Relaxed structures: I4/mcm TiSb2(112) on I4/mmm Pt2Si(101)

2 cells of TiSb2(112) on 7 of Pt2Si(101), with [3-1-1] along [15-1]; the film is strained by −1.5% and −4.5% in the plane and +3.0% along its normal. The learned potential PET-MAD placed the film on the substrate, for up to three pairs of terminations. DFT then relaxed up to 6 Å on each side of the interface, with the rest of the substrate held and the rest of the film rigid, and the same atoms of each slab alone.

The interface (56 Pt, 40 Sb, 28 Si and 20 Ti atoms), relaxed in r2SCAN+rVV10:
144
Lattice="-9.8447 3.5694 0 -7.8758 -7.1388 0 0 0 38.4" pbc="T T F"
Pt -9.848 -5.553 7.011
Pt -15.754 -1.983 7.011
Pt -11.816 -1.983 7.011
Pt -7.878 -1.983 7.011
Pt -3.941 -1.983 7.011
Pt -9.848 1.586 7.011
Pt -5.91 1.586 7.011
Si -7.877 -6.762 7.491
Si -13.784 -3.193 7.491
Si -9.846 -3.193 7.491
Si -5.908 -3.193 7.491
Si -11.815 0.376 7.491
Si -7.877 0.376 7.491
Si -3.939 0.376 7.491
Pt -11.815 -4.35 8.451
Pt -7.877 -4.35 8.451
Pt -13.784 -0.781 8.451
Pt -9.846 -0.781 8.451
Pt -5.909 -0.781 8.451
Pt -1.971 -0.781 8.451
Pt -7.877 2.788 8.451
Pt -7.877 -6.721 10.027
Pt -13.783 -3.152 10.027
Pt -9.845 -3.152 10.027
Pt -5.908 -3.152 10.027
Pt -11.814 0.417 10.027
Pt -7.876 0.417 10.027
Pt -3.939 0.418 10.027
Si -11.814 -4.371 10.859
Si -7.876 -4.371 10.859
Si -13.783 -0.802 10.859
Si -9.845 -0.802 10.859
Si -5.907 -0.802 10.859
Si -1.969 -0.802 10.859
Si -7.876 2.768 10.859
Pt -9.845 -5.586 11.664
Pt -15.752 -2.017 11.664
Pt -11.814 -2.017 11.664
Pt -7.876 -2.017 11.664
Pt -3.938 -2.017 11.664
Pt -9.845 1.553 11.664
Pt -5.907 1.553 11.664
Pt -11.814 -4.5 13.307
Pt -7.876 -4.5 13.307
Pt -13.783 -0.931 13.307
Pt -9.845 -0.931 13.307
Pt -5.907 -0.931 13.307
Pt -1.969 -0.931 13.307
Pt -7.876 2.639 13.307
Si -9.853 -5.728 14.12
Si -7.853 -2.161 14.11
Si -3.955 -2.158 14.143
Si -15.752 -2.144 14.125
Si -11.805 -2.143 14.105
Si -9.855 1.412 14.117
Si -5.889 1.411 14.111
Pt -7.872 -6.952 14.928
Pt -13.767 -3.377 14.909
Pt -9.845 -3.376 14.911
Pt -7.878 0.222 14.935
Pt -3.941 0.189 14.944
Pt -5.898 -3.4 15.005
Pt -11.824 0.203 14.964
Pt -11.809 -2.209 16.54
Pt -7.871 -2.172 16.515
Pt -5.892 1.385 16.546
Pt -9.847 -5.829 16.55
Pt -15.691 -2.28 16.554
Pt -3.938 -2.216 16.595
Pt -9.859 1.361 16.562
Si -9.807 -3.389 17.343
Si -7.878 -6.98 17.39
Si -13.748 -3.441 17.365
Si -7.906 0.141 17.409
Si -11.89 0.083 17.462
Si -3.917 0.163 17.473
Si -5.766 -3.428 17.59
Pt -7.782 -4.617 17.914
Pt -11.729 -4.613 18.146
Pt -5.93 -0.953 18.089
Pt -9.858 -1.063 18.199
Pt -1.956 -1.121 18.239
Pt -7.87 2.471 18.21
Pt -13.767 -1.206 18.392
Sb -9.815 1.761 19.991
Sb -8.755 -3.843 20.169
Ti -11.886 -0.19 20.236
Sb -12.157 -3.029 20.314
Ti -6.177 -4.657 20.446
Ti -7.211 0.655 20.354
Ti -10.839 -5.615 20.492
Sb -14.83 -3.631 20.541
Sb -5.967 -1.881 20.54
Sb -3.247 -1.267 20.606
Sb -9.298 -1.173 20.928
Sb -8.253 -6.552 21.37
Sb -5.111 1.154 22.218
Sb -13.916 -0.662 22.251
Ti -11.401 -1.648 22.972
Ti -7.072 -0.765 22.986
Sb -11.118 1.165 23.037
Sb -8.354 1.733 23.016
Sb -10.156 -4.17 23.066
Sb -7.376 -3.613 23.072
Ti -15.913 -2.554 23.084
Ti -2.58 0.137 23.088
Sb -13.394 -3.596 23.761
Sb -4.541 -1.825 23.779
Sb -9.261 -1.165 24.786
Sb -8.277 -6.539 24.864
Sb -5.437 -4.73 25.563
Ti -15.609 -3.989 25.565
Ti -11.231 -3.107 25.562
Ti -6.749 -2.205 25.565
Ti -2.371 -1.323 25.562
Sb -12.543 -0.582 25.561
Sb -6.421 0.624 25.563
Sb -3.683 1.202 25.561
Sb -8.721 -4.136 26.306
Sb -9.705 1.218 26.306
Sb -13.431 -3.544 27.368
Sb -4.571 -1.76 27.368
Ti -10.895 -4.568 28.111
Ti -6.557 -3.708 28.102
Sb -16.703 -2.993 28.112
Sb -10.584 -1.758 28.11
Sb -7.843 -1.208 28.112
Sb -1.724 0.027 28.11
Ti -11.88 0.786 28.111
Ti -7.541 1.646 28.102
Sb -13.872 -1.129 28.805
Sb -5.012 0.656 28.805
Sb -8.747 -4.062 30.07
Sb -9.732 1.292 30.07
Ti -6.132 -5.208 30.508
Ti -11.748 -0.75 30.51
Ti -7.117 0.146 30.508
Ti -2.888 1.035 30.51
Sb -14.752 -4.249 30.861
Sb -11.966 -3.629 30.856
Sb -5.892 -2.464 30.861
Sb -3.106 -1.845 30.856
Sb -8.259 -6.666 31.446
Sb -9.243 -1.312 31.446

The strained slab of I4/mcm TiSb2(112) alone (40 Sb and 20 Ti atoms), relaxed in r2SCAN+rVV10:
60
Lattice="-9.8447 3.5694 0 -7.8758 -7.1388 0 0 0 25.6" pbc="T T F"
Sb -8.682 -4.044 6.933
Sb -9.667 1.311 6.933
Sb -14.818 -3.507 7.539
Sb -12.034 -2.916 7.543
Sb -5.958 -1.722 7.54
Sb -3.174 -1.132 7.543
Ti -10.808 -5.553 7.855
Ti -6.159 -4.634 7.857
Ti -11.792 -0.199 7.854
Ti -7.143 0.72 7.857
Sb -8.195 -6.65 8.29
Sb -9.18 -1.296 8.289
Sb -13.896 -0.655 9.561
Sb -5.036 1.13 9.561
Sb -10.069 -4.188 10.278
Sb -7.339 -3.64 10.285
Ti -15.882 -2.607 10.265
Ti -11.362 -1.687 10.274
Ti -7.022 -0.822 10.265
Ti -2.502 0.098 10.274
Sb -11.054 1.166 10.278
Sb -8.323 1.714 10.285
Sb -13.351 -3.619 11.023
Sb -4.491 -1.834 11.022
Sb -8.228 -6.555 12.061
Sb -9.213 -1.201 12.061
Sb -5.387 -4.755 12.802
Ti -15.56 -4.015 12.804
Ti -11.182 -3.133 12.8
Ti -6.7 -2.23 12.804
Ti -2.322 -1.348 12.8
Sb -12.494 -0.608 12.8
Sb -6.372 0.599 12.802
Sb -3.634 1.177 12.8
Sb -8.671 -4.162 13.545
Sb -9.656 1.192 13.545
Sb -13.382 -3.57 14.607
Sb -4.522 -1.785 14.607
Ti -10.846 -4.594 15.349
Ti -6.508 -3.733 15.341
Sb -10.535 -1.783 15.349
Sb -1.674 0.002 15.349
Ti -11.831 0.76 15.349
Ti -7.492 1.621 15.341
Sb -16.654 -3.018 15.351
Sb -7.794 -1.234 15.351
Sb -13.823 -1.154 16.043
Sb -4.963 0.63 16.043
Sb -8.698 -4.087 17.308
Sb -9.682 1.267 17.308
Ti -6.083 -5.234 17.747
Ti -11.699 -0.775 17.749
Ti -7.067 0.12 17.747
Ti -2.839 1.009 17.749
Sb -14.703 -4.274 18.1
Sb -11.917 -3.655 18.095
Sb -5.843 -2.49 18.1
Sb -3.057 -1.87 18.095
Sb -8.21 -6.692 18.685
Sb -9.194 -1.338 18.685

The interface (56 Pt, 40 Sb, 28 Si and 20 Ti atoms), relaxed in r2SCAN+rVV10:
144
Lattice="-9.8447 3.5694 0 -7.8758 -7.1388 0 0 0 38.4" pbc="T T F"
Pt -9.848 -5.553 6.506
Pt -15.754 -1.983 6.506
Pt -11.816 -1.983 6.506
Pt -7.878 -1.983 6.506
Pt -3.941 -1.983 6.506
Pt -9.848 1.586 6.506
Pt -5.91 1.586 6.506
Si -7.877 -6.762 6.985
Si -13.784 -3.193 6.985
Si -9.846 -3.193 6.985
Si -5.908 -3.193 6.985
Si -11.815 0.376 6.985
Si -7.877 0.376 6.985
Si -3.939 0.376 6.985
Pt -11.815 -4.35 7.945
Pt -7.877 -4.35 7.945
Pt -13.784 -0.781 7.945
Pt -9.846 -0.781 7.945
Pt -5.909 -0.781 7.945
Pt -1.971 -0.781 7.945
Pt -7.877 2.788 7.945
Pt -7.877 -6.721 9.521
Pt -13.783 -3.152 9.521
Pt -9.845 -3.152 9.521
Pt -5.908 -3.152 9.521
Pt -11.814 0.417 9.521
Pt -7.876 0.417 9.521
Pt -3.939 0.418 9.521
Si -11.814 -4.371 10.354
Si -7.876 -4.371 10.354
Si -13.783 -0.802 10.354
Si -9.845 -0.802 10.354
Si -5.907 -0.802 10.354
Si -1.969 -0.802 10.354
Si -7.876 2.768 10.354
Pt -9.845 -5.586 11.159
Pt -15.752 -2.017 11.159
Pt -11.814 -2.017 11.159
Pt -7.876 -2.017 11.159
Pt -3.938 -2.017 11.159
Pt -9.845 1.553 11.159
Pt -5.907 1.553 11.159
Pt -11.814 -4.5 12.801
Pt -7.876 -4.5 12.801
Pt -13.783 -0.931 12.801
Pt -9.845 -0.931 12.801
Pt -5.907 -0.931 12.801
Pt -1.969 -0.931 12.801
Pt -7.876 2.639 12.801
Si -9.847 -5.708 13.632
Si -15.749 -2.159 13.606
Si -11.803 -2.161 13.63
Si -7.88 -2.161 13.62
Si -3.919 -2.167 13.62
Si -9.876 1.413 13.602
Si -5.901 1.424 13.605
Pt -7.907 -6.926 14.434
Pt -5.892 -3.393 14.421
Pt -7.89 0.2 14.379
Pt -3.914 0.187 14.421
Pt -13.785 -3.368 14.463
Pt -9.851 -3.396 14.461
Pt -11.818 0.156 14.456
Pt -7.887 -2.327 16.049
Pt -9.879 1.339 16.017
Pt -5.885 1.314 16.022
Pt -9.873 -5.715 16.148
Pt -3.879 -2.264 16.073
Pt -15.827 -2.225 16.075
Pt -11.773 -2.218 16.096
Si -7.903 0.082 16.757
Si -3.876 0.127 16.834
Si -7.961 -6.977 16.893
Si -5.879 -3.483 16.855
Si -13.773 -3.426 16.918
Si -9.934 -3.407 17.083
Si -11.767 0.143 17.063
Pt -5.894 -1.079 17.535
Pt -7.874 2.502 17.53
Pt -13.785 -1.076 17.636
Pt -9.775 -1.051 17.703
Pt -11.914 -4.606 17.849
Pt -1.946 -1.089 17.76
Pt -7.95 -4.624 17.91
Ti -15.798 -2.365 19.005
Ti -7.29 0.5 19.337
Sb -6.958 -2.621 19.403
Sb -4.437 0.182 19.537
Sb -9.668 2.321 19.626
Sb -13.098 -2.766 19.722
Sb -9.544 -0.701 20.349
Sb -8.428 -5.571 20.646
Sb -12.562 0.473 21.529
Sb -5.439 -3.784 21.61
Ti -2.494 -0.335 21.596
Ti -15.729 -3.044 21.683
Ti -11.391 -2.127 21.79
Ti -6.913 -1.18 21.759
Sb -6.571 1.64 21.754
Sb -11.653 -4.907 21.868
Sb -8.851 -3.163 22.33
Sb -9.866 2.292 22.605
Sb -4.688 -0.733 23.398
Sb -13.576 -2.524 23.513
Sb -9.756 -6.044 24.222
Sb -7.011 -5.482 24.22
Ti -6.686 -2.664 24.192
Ti -2.228 -1.742 24.235
Sb -10.751 -0.664 24.194
Sb -8.007 -0.141 24.228
Ti -11.057 -3.524 24.317
Ti -7.655 2.708 24.26
Sb -4.185 -3.682 24.964
Sb -5.138 1.634 24.988
Sb -8.897 -3.054 26.028
Sb -9.882 2.301 26.028
Ti -10.892 -5.016 26.746
Ti -11.877 0.339 26.746
Ti -6.337 -4.075 26.784
Sb -14.909 -3.034 26.773
Sb -12.167 -2.502 26.807
Sb -6.049 -1.249 26.773
Sb -3.307 -0.718 26.807
Ti -7.321 1.279 26.784
Sb -8.373 -5.99 27.435
Sb -9.358 -0.635 27.435
Sb -4.188 -3.597 28.77
Sb -5.173 1.758 28.77
Ti -6.263 -5.571 29.245
Sb -7.528 -3.025 29.233
Ti -7.247 -0.217 29.245
Sb -8.513 2.329 29.233
Sb -10.258 -3.645 29.335
Ti -11.451 -1.067 29.296
Ti -2.591 0.718 29.296
Sb -11.243 1.709 29.335
Sb -13.49 -2.807 30.207
Sb -4.63 -1.022 30.207
Sb -8.519 -6.284 31.285
Sb -9.503 -0.929 31.285
Ti -15.799 -3.312 31.574
Ti -6.939 -1.527 31.574
Sb -6.462 -4.253 31.958
Sb -7.446 1.101 31.958

The strained slab of I4/mcm TiSb2(112) alone (40 Sb and 20 Ti atoms), relaxed in r2SCAN+rVV10:
60
Lattice="-9.8447 3.5694 0 -7.8758 -7.1388 0 0 0 26.88" pbc="T T F"
Sb -15.504 -4.345 6.986
Sb -6.644 -2.56 6.986
Ti -6.106 -5.298 7.346
Ti -7.091 0.056 7.346
Sb -13.381 -2.328 7.632
Sb -4.521 -0.543 7.632
Sb -8.421 -5.812 8.729
Sb -9.405 -0.458 8.729
Sb -11.641 -5.001 9.599
Ti -11.45 -2.235 9.632
Ti -2.59 -0.45 9.632
Sb -12.626 0.353 9.599
Sb -5.512 -3.81 9.724
Ti -15.627 -3.05 9.682
Ti -6.766 -1.265 9.682
Sb -6.496 1.544 9.724
Sb -8.863 -3.223 10.162
Sb -9.847 2.131 10.162
Sb -13.551 -2.604 11.488
Sb -4.69 -0.82 11.488
Sb -9.755 -6.125 12.152
Sb -7.019 -5.573 12.158
Ti -11.012 -3.607 12.182
Ti -6.712 -2.749 12.173
Ti -2.152 -1.823 12.182
Sb -10.739 -0.771 12.152
Sb -8.003 -0.219 12.158
Ti -7.696 2.605 12.173
Sb -4.169 -3.743 12.915
Sb -5.153 1.611 12.915
Sb -8.891 -3.131 13.975
Sb -9.875 2.223 13.975
Ti -10.886 -5.093 14.692
Ti -6.33 -4.153 14.731
Sb -14.902 -3.112 14.719
Sb -6.042 -1.327 14.719
Ti -11.87 0.261 14.692
Ti -7.315 1.201 14.731
Sb -12.161 -2.58 14.754
Sb -3.3 -0.796 14.754
Sb -8.367 -6.067 15.381
Sb -9.351 -0.713 15.381
Sb -4.181 -3.674 16.716
Sb -5.166 1.68 16.716
Ti -6.256 -5.649 17.192
Sb -7.522 -3.103 17.18
Ti -11.444 -1.145 17.243
Ti -7.24 -0.295 17.192
Ti -2.584 0.64 17.243
Sb -8.506 2.251 17.18
Sb -10.252 -3.723 17.282
Sb -11.236 1.631 17.282
Sb -13.483 -2.885 18.154
Sb -4.623 -1.1 18.154
Sb -8.512 -6.361 19.231
Sb -9.497 -1.007 19.231
Ti -15.792 -3.389 19.521
Ti -6.932 -1.605 19.521
Sb -6.455 -4.331 19.905
Sb -7.439 1.024 19.905

The interface (56 Pt, 40 Sb, 28 Si and 20 Ti atoms), relaxed in r2SCAN+rVV10:
144
Lattice="-9.8447 3.5694 0 -7.8758 -7.1388 0 0 0 38.4" pbc="T T F"
Pt -9.848 -5.553 6.917
Pt -15.754 -1.983 6.917
Pt -11.816 -1.983 6.917
Pt -7.878 -1.983 6.917
Pt -3.941 -1.983 6.917
Pt -9.848 1.586 6.917
Pt -5.91 1.586 6.917
Si -7.877 -6.762 7.396
Si -13.784 -3.193 7.396
Si -9.846 -3.193 7.396
Si -5.908 -3.193 7.396
Si -11.815 0.376 7.396
Si -7.877 0.376 7.396
Si -3.939 0.376 7.396
Pt -11.815 -4.35 8.357
Pt -7.877 -4.35 8.357
Pt -13.784 -0.781 8.357
Pt -9.846 -0.781 8.357
Pt -5.909 -0.781 8.357
Pt -1.971 -0.781 8.357
Pt -7.877 2.788 8.357
Pt -7.877 -6.721 9.933
Pt -13.783 -3.152 9.933
Pt -9.845 -3.152 9.933
Pt -5.908 -3.152 9.933
Pt -11.814 0.417 9.933
Pt -7.876 0.417 9.933
Pt -3.939 0.418 9.933
Si -11.814 -4.371 10.765
Si -7.876 -4.371 10.765
Si -13.783 -0.802 10.765
Si -9.845 -0.802 10.765
Si -5.907 -0.802 10.765
Si -1.969 -0.802 10.765
Si -7.876 2.768 10.765
Pt -9.845 -5.586 11.57
Pt -15.752 -2.017 11.57
Pt -11.814 -2.017 11.57
Pt -7.876 -2.017 11.57
Pt -3.938 -2.017 11.57
Pt -9.845 1.553 11.57
Pt -5.907 1.553 11.57
Pt -11.814 -4.5 13.212
Pt -7.876 -4.5 13.212
Pt -13.783 -0.931 13.212
Pt -9.845 -0.931 13.212
Pt -5.907 -0.931 13.212
Pt -1.969 -0.931 13.212
Pt -7.876 2.639 13.212
Si -9.864 -5.716 14.027
Si -15.716 -2.156 14.025
Si -11.824 -2.155 14.034
Si -7.879 -2.156 14.004
Si -3.94 -2.14 14.021
Si -9.839 1.404 14.033
Si -5.904 1.414 14.052
Pt -7.868 -6.945 14.771
Pt -9.856 -3.368 14.837
Pt -5.906 -3.367 14.842
Pt -13.757 -3.412 14.886
Pt -11.812 0.203 14.85
Pt -7.877 0.191 14.855
Pt -3.956 0.204 14.865
Pt -9.845 -5.852 16.444
Pt -15.719 -2.288 16.447
Pt -7.907 -2.184 16.429
Pt -3.907 -2.149 16.441
Pt -11.81 -2.177 16.481
Pt -9.84 1.302 16.516
Pt -5.919 1.293 16.519
Si -7.899 -7.086 17.125
Si -9.873 -3.404 17.301
Si -5.852 -3.426 17.272
Si -11.83 0.158 17.346
Si -13.79 -3.423 17.427
Si -7.875 0.138 17.36
Si -3.887 0.128 17.497
Pt -11.789 -4.622 17.92
Pt -7.845 -4.598 17.907
Pt -13.805 -1.017 18.05
Pt -5.906 -1.119 18.171
Pt -7.822 2.465 18.215
Pt -1.942 -1.091 18.303
Pt -9.884 -1.028 18.253
Sb -7.913 -2.437 19.464
Sb -7.399 -6.6 19.701
Sb -3.701 -2.585 19.891
Sb -12.181 -4.157 20.447
Sb -10.012 0.433 20.707
Sb -7.212 1.085 20.69
Ti -14.777 -3.275 21.04
Ti -1.615 -0.618 21.049
Ti -10.182 -2.311 21.163
Ti -5.929 -1.426 21.169
Sb -6.18 -4.317 21.376
Sb -9.071 -4.834 21.487
Sb -12.757 -1.346 21.706
Sb -3.988 0.452 21.846
Sb -16.957 -3.781 22.87
Sb -8.083 -1.86 22.954
Sb -13.703 -4.353 23.602
Sb -11.905 1.537 23.56
Sb -10.968 -3.743 23.728
Sb -4.792 -2.519 23.696
Ti -14.95 -1.826 23.718
Ti -10.638 -0.927 23.668
Ti -6.102 0.012 23.727
Ti -9.623 -6.325 23.762
Sb -8.645 0.994 24.403
Sb -7.649 -4.336 24.455
Sb -12.771 -1.393 25.482
Sb -3.911 0.391 25.482
Ti -9.827 -4.816 26.219
Ti -5.449 -3.934 26.223
Sb -15.622 -3.193 26.221
Sb -9.499 -1.987 26.219
Sb -6.761 -1.409 26.221
Sb -0.639 -0.202 26.219
Ti -10.812 0.538 26.219
Ti -6.433 1.42 26.223
Sb -12.336 -3.791 26.957
Sb -3.475 -2.006 26.957
Sb -7.627 -4.387 28.025
Sb -8.611 0.967 28.025
Sb -10.484 -6.152 28.779
Ti -14.49 -4.211 28.78
Ti -10.171 -3.346 28.79
Ti -5.63 -2.427 28.78
Sb -14.2 -1.357 28.796
Sb -11.469 -0.798 28.779
Sb -5.339 0.428 28.796
Ti -11.156 2.008 28.79
Sb -17.029 -3.249 29.44
Sb -8.169 -1.464 29.44
Sb -12.375 -3.449 30.703
Sb -3.515 -1.665 30.703
Ti -14.928 -2.824 31.143
Ti -10.276 -1.841 31.133
Ti -6.068 -1.039 31.143
Ti -1.416 -0.056 31.133
Sb -9.14 -4.327 31.545
Sb -6.21 -3.768 31.52
Sb -10.124 1.027 31.545
Sb -7.194 1.586 31.52

The strained slab of I4/mcm TiSb2(112) alone (40 Sb and 20 Ti atoms), relaxed in r2SCAN+rVV10:
60
Lattice="-9.8447 3.5694 0 -7.8758 -7.1388 0 0 0 25.6" pbc="T T F"
Sb -17.072 -3.015 6.688
Sb -8.212 -1.232 6.688
Sb -12.335 -3.805 7.59
Sb -3.475 -2.019 7.59
Sb -9.006 -4.825 8.392
Sb -6.232 -4.27 8.382
Sb -9.991 0.529 8.392
Sb -7.217 1.084 8.382
Ti -14.915 -3.233 8.525
Ti -10.157 -2.257 8.513
Ti -6.054 -1.448 8.525
Ti -1.296 -0.472 8.514
Sb -12.816 -1.241 8.957
Sb -3.956 0.544 8.958
Sb -16.955 -3.66 10.342
Sb -8.095 -1.875 10.342
Ti -9.647 -6.214 11.018
Sb -13.676 -4.273 10.976
Sb -10.923 -3.712 10.968
Sb -4.816 -2.489 10.976
Ti -14.962 -1.729 11.01
Ti -10.632 -0.86 11.017
Ti -6.102 0.056 11.01
Sb -11.907 1.642 10.968
Sb -7.653 -4.287 11.794
Sb -8.638 1.067 11.794
Sb -12.772 -1.349 12.812
Sb -3.912 0.435 12.812
Ti -9.828 -4.772 13.549
Sb -9.5 -1.943 13.549
Sb -0.64 -0.158 13.549
Ti -10.812 0.582 13.549
Ti -5.45 -3.89 13.552
Sb -15.622 -3.149 13.55
Sb -6.762 -1.365 13.55
Ti -6.434 1.464 13.552
Sb -12.337 -3.747 14.287
Sb -3.476 -1.962 14.287
Sb -7.628 -4.343 15.355
Sb -8.612 1.011 15.355
Sb -10.485 -6.108 16.108
Ti -14.491 -4.167 16.11
Ti -10.172 -3.302 16.119
Ti -5.631 -2.382 16.11
Sb -14.201 -1.313 16.126
Sb -11.47 -0.754 16.108
Sb -5.34 0.472 16.126
Ti -11.156 2.052 16.119
Sb -17.03 -3.205 16.77
Sb -8.17 -1.42 16.77
Sb -12.376 -3.405 18.033
Sb -3.516 -1.62 18.033
Ti -14.929 -2.78 18.473
Ti -10.277 -1.797 18.463
Ti -6.069 -0.995 18.473
Ti -1.417 -0.012 18.463
Sb -6.211 -3.724 18.85
Sb -7.195 1.631 18.85
Sb -9.141 -4.282 18.875
Sb -10.125 1.072 18.875
